Relaxed structures: amorphous Lu50Zr31Hf19 oxide

A learned potential made each cell by melting and quenching, and DFT then relaxed it at 0 K.

A cell of the glass, with its volume free (Hf7Lu18O63Zr11), relaxed in r2SCAN+rVV10:
99
Lattice="10.9344 0 0 0 10.9344 0 0 0 10.9344" pbc="T T T"
Hf 10.577 3.684 0.139
Lu 3.068 8.801 0.501
O 0.769 1.081 0.574
O 6.777 5.127 0.582
Zr 5.9 6.966 0.623
Lu 2.86 5.352 0.652
O 10.03 5.567 0.682
Lu 8.666 9.528 0.686
O 6.643 1.883 0.796
Lu 2.557 2.182 0.94
Hf 5.546 0.222 1.037
Zr 7.546 3.483 1.54
Hf 0.136 7.2 1.532
O 9.387 2.66 1.556
O 4.046 6.93 1.593
O 6.881 9.828 1.797
O 0.806 3.338 1.883
O 1.467 8.696 2.045
O 4.224 9.766 1.974
O 1.481 5.896 2.228
O 9.613 10.734 2.188
O 3.378 3.86 2.262
Zr 10.87 1.336 2.447
O 9.476 7.777 2.622
O 6.399 7.414 2.688
O 2.667 1.15 2.765
O 6.056 3.522 2.965
O 5.526 0.712 3.088
O 8.381 4.797 3.394
Lu 2.538 10.066 3.493
Hf 1.629 4.233 3.567
Zr 5.951 9.742 3.645
Lu 4.285 2.339 3.675
Lu 4.478 6.633 3.693
Zr 8.005 6.737 3.739
O 0.608 10.899 3.913
Lu 9.881 9.566 4.004
O 0.321 2.484 4.174
O 7.778 9.753 4.415
O 4.213 8.591 4.464
O 8.158 2.262 4.677
O 0.302 5.301 4.691
Zr 6.871 3.784 4.796
O 6.212 5.859 4.842
O 2.987 5.724 4.901
O 2.677 3.126 4.968
Lu 9.807 3.764 4.956
O 8.453 7.42 5.521
O 0.025 8.398 5.517
O 5.25 2.994 5.578
O 5.587 10.576 5.566
O 2.64 10.661 5.695
Lu 0.771 0.968 5.902
Lu 7.652 0.523 5.974
O 9.759 10.761 5.951
Lu 1.177 6.699 6.11
O 8.244 4.539 6.281
Zr 3.736 4.229 6.385
Zr 4.107 9.501 6.444
O 10.667 3.082 6.818
Lu 7.017 6.372 6.889
Hf 9.504 8.859 6.998
O 5.387 7.868 7.374
O 2.305 5.358 7.538
O 2.5 8.144 7.524
O 7.994 2.003 7.641
O 5.226 5.127 7.669
O 7.741 10.17 7.707
O 3.295 2.96 7.774
O 10.657 7.214 7.89
Zr 9.054 3.616 8.093
O 1.527 1.181 8.193
O 8.103 7.791 8.155
O 4.766 10.312 8.159
O 10.77 9.792 8.283
Lu 1.273 3.488 8.356
Lu 3.871 6.703 8.581
O 7.704 5.258 8.65
Lu 3.843 1.161 8.768
Zr 6.482 9.043 8.833
Hf 1.05 8.307 9.02
O 5.627 2.397 9.174
O 10.445 4.783 9.162
O 10.436 2.342 9.452
Zr 6.134 4.25 9.503
Hf 0.26 0.4 9.633
Lu 7.64 1.268 9.631
Lu 9.227 6.553 9.657
O 1.802 9.891 10.029
O 4.857 8.12 10.141
O 9.296 0.016 10.227
O 8.129 3.361 10.178
O 4.63 5.445 10.281
O 2.163 7.048 10.274
O 6.539 10.469 10.291
O 1.758 3.759 10.479
O 7.51 7.826 10.642
O 10.485 8.109 10.705
O 3.903 0.87 10.883

A cell of the glass, with its volume free (Hf7Lu18O63Zr11), relaxed in r2SCAN+rVV10:
99
Lattice="10.9768 0 0 0 10.9768 0 0 0 10.9768" pbc="T T T"
O 2.465 3.524 0.09
Zr 7.332 8.903 0.109
O 2.359 0.867 0.202
O 1.465 6.999 0.157
O 5.088 2.024 0.313
Lu 5.516 5.975 0.255
Lu 7.086 2.818 0.497
Lu 10.382 7.98 0.481
O 5.926 10.138 0.829
O 3.258 9.496 0.985
O 8.983 9.618 1.034
O 0.116 1.055 1.154
O 3.953 7.085 1.28
O 8.322 4.305 1.571
O 6.677 7.527 1.566
Zr 1.473 10.343 1.63
Zr 1.86 2.381 1.684
Zr 10.219 4.691 1.85
O 5.743 4.76 2.002
O 7.601 1.485 2.116
O 1.15 5.558 2.228
O 9.542 6.651 2.214
Hf 2.212 7.23 2.204
Lu 9.381 0.289 2.387
O 0.524 8.438 2.356
Lu 5.013 8.994 2.404
O 2.666 0.805 2.816
O 2.915 3.578 2.909
Lu 7.468 5.869 2.918
O 0.127 3.272 3.084
O 0.402 10.81 3.491
Hf 4.591 4.57 3.598
O 2.818 8.985 3.552
O 6.135 10.547 3.746
O 3.184 6.294 3.762
Hf 6.792 1.387 3.974
Zr 10.077 7.862 3.957
O 8.968 9.598 3.958
O 5.367 2.812 4.185
Lu 1.628 4.7 4.263
O 8.851 1.29 4.371
O 5.301 8.127 4.353
O 8.248 4.402 4.555
O 5.989 5.642 4.592
Zr 2.083 10.949 4.592
O 10.797 6.023 4.729
O 8.235 7.166 4.676
Lu 7.097 9.074 5.111
Lu 9.702 3.075 5.225
Hf 3.566 7.794 5.182
O 0.182 8.941 5.444
O 3.606 4.369 5.509
Lu 9.936 10.838 5.641
O 0.79 1.023 5.809
O 3.349 1.321 5.937
O 6.46 1.52 6.049
Hf 7.387 5.561 6.044
O 0.719 3.737 6.058
O 1.951 6.646 6.117
O 2.804 9.561 6.15
Zr 4.936 2.903 6.308
O 5.605 9.862 6.733
O 8.267 10.108 6.678
Zr 0.054 5.743 6.762
O 4.539 7.218 6.934
O 9.149 1.923 7.041
O 6.104 4.354 7.037
O 9.197 4.816 7.067
Hf 1.673 2.252 7.207
O 7.345 7.42 7.174
Zr 1.112 8.822 7.33
Zr 4.035 10.949 7.41
Lu 3.24 5.614 7.552
O 10.566 7.434 7.633
O 3.323 3.335 7.822
Lu 7.367 0.786 7.895
Zr 5.761 8.36 8.1
O 10.707 10.085 8.146
Lu 8.935 8.666 8.189
O 2.196 0.474 8.26
O 5.113 1.429 8.395
O 1.177 5.105 8.393
O 2.242 7.744 8.489
Lu 9.454 3.261 8.686
O 0.399 2.376 8.752
O 4.19 9.697 9.047
O 7.202 9.754 9.122
O 8.111 2.005 9.687
Lu 0.632 0.472 9.781
Lu 4.373 3.287 9.772
O 3.605 5.601 9.802
O 5.593 7.716 9.995
O 6.164 4.296 10.144
O 8.767 7.703 10.107
Hf 1.558 5.142 10.339
Lu 3.282 8.036 10.272
Lu 4.375 0.146 10.767
O 10.674 4.501 10.878
O 0.718 9.589 10.854

A cell of the glass, with its volume free (Hf7Lu18O63Zr11), relaxed in r2SCAN+rVV10:
99
Lattice="10.9947 0 0 0 10.9947 0 0 0 10.9947" pbc="T T T"
O 6.312 0.265 0.113
O 3.917 1.522 0.056
O 0.103 8.847 0.063
O 2.898 10.025 0.079
O 2.168 4.053 0.248
O 10.513 5.119 0.253
O 7.444 6.141 0.386
Hf 0.248 3.297 0.493
O 4.676 5.89 0.746
O 7.421 3.314 0.848
O 2.169 6.766 0.765
O 5.676 8.788 1.004
O 8.755 0.481 1.188
Lu 3.647 8.266 1.233
Lu 0.148 6.873 1.288
Lu 2.62 0.695 1.518
O 8.497 8.709 1.476
Zr 7.016 10.282 1.64
Lu 6.344 4.977 1.72
Lu 10.316 10.014 1.761
Lu 2.987 5.091 2.067
O 10.401 2.866 2.196
Lu 8.278 2.255 2.49
O 0.728 0.368 2.61
O 9.579 6.243 2.8
O 3.251 9.877 2.77
O 1.083 5.468 2.885
O 0.588 8.443 2.854
O 6.811 0.759 3.021
O 2.277 2.633 3.008
O 3.602 7.259 3.241
Zr 8.257 7.694 3.206
O 6.513 6.517 3.357
O 4.513 4.263 3.547
O 6.693 9.17 3.68
Hf 0.325 1.933 3.751
O 9.287 9.553 3.815
O 7.637 3.848 3.908
Zr 2.16 8.772 4.066
O 9.368 1.464 4.346
Hf 10.811 5.722 4.339
Hf 5.17 8.018 4.279
Zr 3.25 3.068 4.786
O 10.568 3.708 4.766
Lu 7.725 10.913 4.788
Lu 6.107 4.947 4.914
O 9.115 7.227 5.126
O 0.995 7.211 5.225
O 1.127 9.997 5.404
O 3.872 1.207 5.468
O 1.402 1.931 5.489
O 3.792 8.774 5.546
Zr 10.341 9.019 5.526
Zr 8.709 3.107 5.699
O 2.102 4.452 5.674
O 7.249 1.801 5.934
O 5.684 6.974 5.875
O 6.163 10.427 6.314
O 5.055 3.535 6.355
O 10.475 5.32 6.537
O 9.004 10.177 6.465
O 7.602 4.791 6.572
Zr 5.431 1.351 6.762
Hf 0.677 3.431 6.821
Lu 2.286 0.27 6.853
Zr 8.713 6.506 7.161
O 10.509 7.873 7.227
O 9.873 2.504 7.259
Zr 1.143 6.447 7.252
O 3.146 6.627 7.537
Zr 4.536 8.012 7.507
Zr 7.445 10.118 7.946
O 1.386 1.913 8.035
Hf 5.756 4.484 8.11
O 8.071 8.207 8.115
O 3.207 9.614 8.09
O 3.91 1.205 8.185
O 1.368 4.641 8.342
O 5.877 6.414 8.432
O 6.454 0.878 8.557
O 0.628 10.154 8.597
O 5.816 9.151 8.865
Lu 10.663 1.099 9.048
O 9.337 6.211 8.969
O 7.133 3.581 9.124
O 1.1 7.272 9.147
O 4.164 4.208 9.178
Lu 9.985 8.589 9.197
O 8.902 10.745 9.293
Lu 2.832 2.577 9.619
Hf 1.981 9.024 9.611
Lu 4.682 10.897 9.797
Lu 2.789 5.794 9.86
O 3.797 7.781 9.875
O 9.713 2.703 10.227
Lu 7.657 1.669 10.264
Lu 8.632 4.736 10.311
Lu 6.006 7.379 10.386
O 1.09 1.521 10.797

A cell of the glass, with its volume free (Hf7Lu18O63Zr11), relaxed in r2SCAN+rVV10:
99
Lattice="10.855 0 0 0 10.855 0 0 0 10.855" pbc="T T T"
O 4.859 5.477 0.033
O 10.366 4.507 0.312
O 0.005 7.715 0.306
Lu 9.746 0.383 0.41
O 8.195 1.967 0.373
O 5.237 2.376 0.449
Zr 1.618 8.972 0.459
Zr 3.752 3.974 0.882
O 7.788 6.825 0.971
O 3.048 10.504 1.099
O 5.132 8.04 1.21
O 6.041 10.676 1.184
O 2.239 5.391 1.341
O 8.924 9.286 1.292
Zr 8.683 5.006 1.402
O 0.465 10.2 1.638
Hf 6.695 1.575 1.809
Lu 0.853 3.749 1.826
Lu 5.871 6.046 1.846
O 10.835 1.715 1.864
O 2.683 2.503 2.004
O 7.005 4.173 2.181
O 1.967 8.081 2.391
Lu 7.122 9.002 2.435
Zr 1.808 0.788 2.465
O 9.855 6.35 2.554
Lu 3.955 9.222 2.638
Lu 10.482 8.455 2.74
O 4.401 4.778 2.845
O 8.23 0.528 2.925
O 9.746 3.788 2.888
O 5.695 1.712 3.495
Lu 2.761 6.168 3.484
O 6.43 7.15 3.513
Zr 9.686 1.814 3.684
O 1.221 4.663 3.775
O 5.711 9.843 3.957
O 2.769 10.618 3.967
O 8.49 8.525 4.156
O 1.008 1.713 4.265
O 7.973 2.705 4.303
Lu 5.821 3.646 4.318
Hf 10.196 5.357 4.268
O 3.847 7.863 4.31
O 10.767 9.932 4.411
Lu 7.009 0.592 4.972
O 8.322 5.197 5.042
Zr 7.096 6.843 5.316
O 10.689 7.069 5.265
Lu 1.848 3.478 5.569
O 2.972 5.444 5.578
Zr 4.559 9.212 5.574
Zr 1.345 10.851 5.557
O 4.098 2.929 5.728
O 9.545 1.435 5.758
Hf 9.565 8.831 5.815
O 10.568 4.114 5.921
O 5.884 5.303 5.911
O 6.614 2.361 6.264
Zr 8.523 3.191 6.28
O 5.427 0.052 6.471
O 5.984 8.205 6.523
O 2.827 9.757 6.502
O 8.255 10.202 6.631
O 8.516 7.346 6.853
O 1.171 1.495 7.03
O 0.211 9.673 6.994
Hf 4.221 4.993 7.066
Hf 4.849 1.846 7.285
Lu 10.357 5.987 7.32
O 2.635 3.837 7.646
O 8.629 4.614 7.752
Lu 9.895 0.483 7.904
Lu 6.708 9.718 8.122
O 8.524 2.188 8.24
O 5.388 3.608 8.242
O 1.165 6.895 8.213
Lu 1.982 8.813 8.22
O 4.91 6.387 8.354
Lu 7.275 5.999 8.621
O 0.323 4.302 8.656
O 3.436 1.415 8.824
Hf 1.734 2.513 8.802
O 6.067 0.821 8.913
O 4.505 9.344 9.16
O 9.381 6.574 9.284
Zr 9.551 3.559 9.454
O 6.913 7.972 9.543
O 8.938 9.975 9.466
O 10.732 1.768 9.637
Lu 6.676 2.703 9.689
O 1.159 10.052 9.7
Zr 4.746 7.517 10.045
O 7.807 4.519 10.239
Lu 1.088 5.896 10.181
O 2.705 7.591 10.192
Lu 4.503 0.296 10.396
Hf 8.868 8.115 10.444
O 2.218 3.599 10.457

A cell of the glass, with its volume free (Hf6Lu18O63Zr12), relaxed in r2SCAN+rVV10:
99
Lattice="10.9691 0 0 0 10.9691 0 0 0 10.9691" pbc="T T T"
Lu 9.43 4.11 0.218
O 7.244 4.169 0.344
Zr 9.706 0.331 0.352
O 4.923 7.107 0.528
O 2.701 9.622 0.521
O 1.04 0.727 0.596
O 0.718 3.847 0.688
O 10.891 9.467 0.757
Lu 4.522 0.072 1.205
O 9.633 2.09 1.252
O 2.188 6.408 1.278
O 5.108 3.757 1.779
Zr 9.364 8.383 1.81
O 7.272 6.66 1.88
O 8.657 10.29 1.894
Lu 3.094 4.463 2.015
O 10.278 6.539 1.962
O 6.171 1.155 2.072
Zr 1.465 10.031 2.206
Lu 7.121 3.057 2.382
O 9.288 4.129 2.439
Hf 0.105 2.92 2.457
O 2.195 2.569 2.594
Lu 5.279 7.258 2.576
O 5.39 9.467 2.608
Zr 1.19 6.931 2.9
O 3.189 0.103 3.034
O 0.117 8.74 3.146
O 1.06 4.794 3.238
O 2.68 8.537 3.203
Zr 8.556 5.839 3.267
Lu 7.165 10.765 3.333
O 0.496 0.606 3.399
O 3.686 5.864 3.528
O 8.67 7.872 3.663
O 8.299 1.621 3.981
O 7.214 4.496 4.032
Zr 2.172 1.488 4.311
O 10.687 2.844 4.442
Hf 4.159 9.626 4.395
O 5.06 7.788 4.703
O 9.751 5.522 4.98
O 1.204 6.8 4.996
Zr 9.919 0.774 5.069
O 5.969 10.31 5.125
O 8.836 10.017 5.249
Lu 8.654 3.493 5.336
Hf 0.765 4.746 5.251
O 2.268 3.184 5.447
Zr 3.538 6.646 5.351
Lu 9.87 7.886 5.507
O 3.329 0.235 5.586
O 0.881 1.005 6.081
O 3.037 8.598 6.065
O 7.652 7.596 6.209
O 0.414 9.209 6.523
Zr 7.291 9.535 6.501
O 8.997 1.6 6.573
O 4.683 5.696 6.737
O 10.921 3.693 6.783
O 2.19 5.458 6.755
Zr 1.979 10.327 6.863
O 7.847 4.23 7.131
Hf 1.639 2.615 7.347
Lu 6.679 6.091 7.428
O 10.38 6.78 7.426
Lu 1.462 7.456 7.556
O 3.649 2.866 7.866
O 6.487 10.866 7.905
Lu 9.682 4.725 8.159
O 8.58 9.114 8.166
Hf 3.628 4.858 8.295
Lu 8.024 1.728 8.529
O 2.046 0.908 8.579
O 2.584 9.343 8.557
Lu 4.636 0.923 8.752
O 1.495 3.91 8.923
O 8.14 6.196 8.973
O 5.935 7.825 8.959
O 2.83 6.579 9.088
O 6.108 2.316 9.241
Hf 9.567 7.657 9.174
O 5.436 5.054 9.293
O 9.456 3.004 9.408
O 10.519 10.905 9.467
O 0.565 8.051 9.551
Lu 7.062 9.638 9.69
Lu 4.044 8.241 9.974
Zr 1.197 10.028 10.025
O 10.272 5.75 10.059
O 5.062 10.219 10.232
O 8.02 0.475 10.298
Lu 1.979 2.404 10.522
Lu 1.374 5.681 10.474
Zr 5.295 3.489 10.7
O 3.315 4.255 10.703
Lu 6.775 6.396 10.688
O 4.013 1.704 10.761
O 8.404 8.191 10.833

A cell of the glass, with its volume free (Hf7Lu18O63Zr11), relaxed in r2SCAN+rVV10:
99
Lattice="10.9902 0 0 0 10.9902 0 0 0 10.9902" pbc="T T T"
Lu 5.584 9.979 0.094
Lu 1.552 10.57 0.239
Zr 4.61 6.315 0.63
Zr 9.215 2.896 0.722
Zr 1.903 3.254 0.741
O 7.71 9.637 0.831
O 3.943 3.909 0.862
O 0.765 5.201 0.935
Lu 9.625 6.052 0.94
O 7.426 2.133 1.185
O 4.984 8.144 1.258
O 10.742 9.558 1.335
O 10.961 2.485 1.554
O 2.129 1.229 1.765
O 5.345 0.057 1.919
O 5.945 5.064 1.861
O 7.983 6.927 2.027
O 2.661 9.678 1.986
O 9.04 4.344 2.208
O 3.338 6.264 2.369
O 10.661 6.862 2.642
Lu 7.292 8.869 2.787
Hf 3.599 0.445 2.879
O 2.253 3.836 2.906
Hf 4.436 4.085 2.914
Zr 1.372 5.801 2.956
Lu 6.778 1.48 3.129
Zr 3.661 8.296 3.144
O 4.698 2.166 3.166
Zr 7.661 5.351 3.22
Hf 10.901 8.83 3.196
Lu 0.547 1.539 3.419
O 5.606 8.11 3.753
O 1.599 7.904 3.858
O 6.582 3.729 3.998
O 7.172 10.603 4.028
O 10.886 10.627 4.096
O 8.864 1.737 4.207
O 9.109 8.612 4.217
O 3.877 10.009 4.283
O 2.478 1.31 4.546
O 4.202 4.561 4.852
O 9.125 5.125 4.857
O 0.245 2.947 4.96
O 1.36 5.456 4.963
O 6.915 6.357 5.006
O 3.628 7.352 5.184
Lu 8.941 10.718 5.179
Lu 2.319 3.453 5.324
Hf 9.332 3.221 5.432
Zr 5.473 7.837 5.745
Zr 6.032 4.638 5.84
Lu 8.945 7.038 5.993
Hf 1.766 7.138 6.043
Lu 3.152 10.849 6.099
O 7.499 3.329 6.6
O 10.891 7.828 6.631
O 7.317 8.346 6.885
O 2.218 9.011 6.873
O 4.777 9.311 7.022
O 10.017 10.647 7.036
O 7.419 0.56 7.057
O 4.56 1.032 7.099
O 5.083 3.711 7.244
O 5.341 6.311 7.218
O 9.876 2.634 7.345
O 2.465 3.329 7.393
O 8.299 5.779 7.688
O 1.75 0.392 7.821
Hf 6.129 2.107 7.826
O 2.37 6.38 7.793
Zr 0.547 9.68 7.892
Hf 6.494 9.97 7.973
Lu 9.109 0.832 8.586
Lu 0.851 2.815 8.625
Zr 8.938 4.091 8.62
Lu 3.734 4.695 8.593
O 10.773 4.828 8.693
Lu 6.766 6.796 8.725
Lu 3.436 8.355 8.786
Lu 3.548 1.024 9.069
O 8.169 9.858 9.159
O 5.784 0.343 9.316
O 7.493 2.59 9.256
O 5.682 8.5 9.392
O 4.753 2.755 9.468
O 1.318 8.528 9.456
Lu 1.048 6.269 9.69
O 10.649 10.601 9.752
O 10.003 2.416 9.907
O 2.021 4.212 9.899
O 5.714 5.447 10.029
O 3.266 6.644 10.205
O 3.451 10.149 10.168
O 1.866 1.677 10.298
O 9.807 7.396 10.293
O 8.504 4.579 10.633
Zr 9.366 9.283 10.72
Lu 6.112 3.479 10.908
